Relaxed crystal structures

MgInBr3 (Pnma), relaxed in r2SCAN+rVV10:
{"group": "Pnma", "cell": {"a": 9.417, "b": 3.925, "c": 15.234}, "sites": [["In", "4c", 0.4669, 0.25, 0.8248], ["Mg", "4c", 0.1612, 0.25, 0.0552], ["Br", "4c", 0.2752, 0.25, 0.2108], ["Br", "4c", 0.1726, 0.25, 0.4976], ["Br", "4c", 0.024, 0.25, 0.8982]]}

CsPdBr3 (P21/c), relaxed in r2SCAN+rVV10:
{"group": "P2_1/c", "cell": {"a": 4.989, "b": 15.022, "c": 8.999, "beta": 95.84}, "sites": [["Cs", "4e", 0.8551, 0.1604, 0.544], ["Pd", "4e", 0.2477, 0.0466, 0.1379], ["Br", "4e", 0.3361, 0.1953, 0.2426], ["Br", "4e", 0.616, 0.9813, 0.3001], ["Br", "4e", 0.8687, 0.1021, 0.9653]]}

CsPdBr3 (Pm-3m), no spin, relaxed in r2SCAN+rVV10:
{"group": "Pm-3m", "cell": {"a": 5.231}, "sites": [["Cs", "1b", 0.5, 0.5, 0.5], ["Pd", "1a", 0, 0, 0], ["Br", "3d", 0.5, 0, 0]]}

KPtBr3 (P21/c), relaxed in r2SCAN+rVV10:
{"group": "P2_1/c", "cell": {"a": 4.934, "b": 13.904, "c": 9.221, "beta": 106.06}, "sites": [["K", "4e", 0.7605, 0.1598, 0.5979], ["Pt", "4e", 0.2701, 0.0533, 0.1522], ["Br", "4e", 0.3358, 0.2135, 0.2616], ["Br", "4e", 0.6958, 0.9951, 0.3339], ["Br", "4e", 0.8357, 0.1051, 0.9673]]}

AgZnBr3 (C222), relaxed in r2SCAN+rVV10:
{"group": "C222", "cell": {"a": 17.206, "b": 5.687, "c": 5.863}, "sites": [["Ag", "2a", 0, 0, 0], ["Ag", "2c", 0.5, 0, 0.5], ["Zn", "4f", 0.1741, 0, 0.5], ["Br", "8l", 0.1008, 0.2519, 0.247], ["Br", "4k", 0.25, 0.25, 0.7488]]}

CuZnBr3 (C222), relaxed in r2SCAN+rVV10:
{"group": "C222", "cell": {"a": 16.313, "b": 5.54, "c": 5.655}, "sites": [["Cu", "2a", 0, 0, 0], ["Cu", "2c", 0.5, 0, 0.5], ["Zn", "4f", 0.1674, 0, 0.5], ["Br", "8l", 0.0867, 0.2565, 0.2432], ["Br", "4k", 0.25, 0.25, 0.7568]]}

CuBeBr3 (C222), relaxed in r2SCAN+rVV10:
{"group": "C222", "cell": {"a": 15.397, "b": 5.349, "c": 5.627}, "sites": [["Cu", "2a", 0, 0, 0], ["Cu", "2c", 0.5, 0, 0.5], ["Be", "4f", 0.1714, 0, 0.5], ["Br", "8l", 0.0948, 0.2378, 0.2584], ["Br", "4k", 0.25, 0.25, 0.725]]}

CuBeBr3 (P42/mnm), relaxed in r2SCAN+rVV10:
{"group": "P4_2/mnm", "cell": {"a": 5.492, "c": 15.969}, "sites": [["Cu", "4d", 0, 0.5, 0.25], ["Be", "4e", 0, 0, 0.0859], ["Br", "8j", 0.2389, 0.2389, 0.159], ["Br", "4g", 0.2205, 0.7795, 0]]}

CuBeBr3 (P2221), relaxed in r2SCAN+rVV10:
{"group": "P222_1", "cell": {"a": 16.035, "b": 5.56, "c": 5.393}, "sites": [["Cu", "2a", 0.9119, 0, 0], ["Cu", "2b", 0.0949, 0.5, 0], ["Be", "2a", 0.2546, 0, 0], ["Be", "2a", 0.4261, 0, 0], ["Br", "2c", 0, 0.2581, 0.25], ["Br", "4e", 0.1822, 0.7631, 0.2445], ["Br", "4e", 0.3404, 0.2248, 0.216], ["Br", "2d", 0.5, 0.7707, 0.25]]}

CuBeBr3 (Pmna), relaxed in r2SCAN+rVV10:
{"group": "Pmna", "cell": {"a": 32.787, "b": 5.492, "c": 5.479}, "sites": [["Cu", "4e", 0.2062, 0, 0], ["Cu", "4f", 0.2955, 0.5, 0], ["Be", "4e", 0.3743, 0, 0], ["Be", "4e", 0.4581, 0, 0], ["Br", "4g", 0.25, 0.2552, 0.25], ["Br", "8i", 0.3389, 0.7611, 0.2421], ["Br", "8i", 0.4163, 0.2207, 0.2198], ["Br", "4h", 0, 0.7805, 0.2797]]}

CuBeBr3 (C2/m), relaxed in r2SCAN+rVV10:
{"group": "C2/m", "cell": {"a": 5.226, "b": 16.678, "c": 5.554, "beta": 87.02}, "sites": [["Cu", "4g", 0, 0.2633, 0], ["Be", "4g", 0, 0.0827, 0], ["Br", "8j", 0.7665, 0.1575, 0.2534], ["Br", "4i", 0.2231, 0, 0.2129]]}
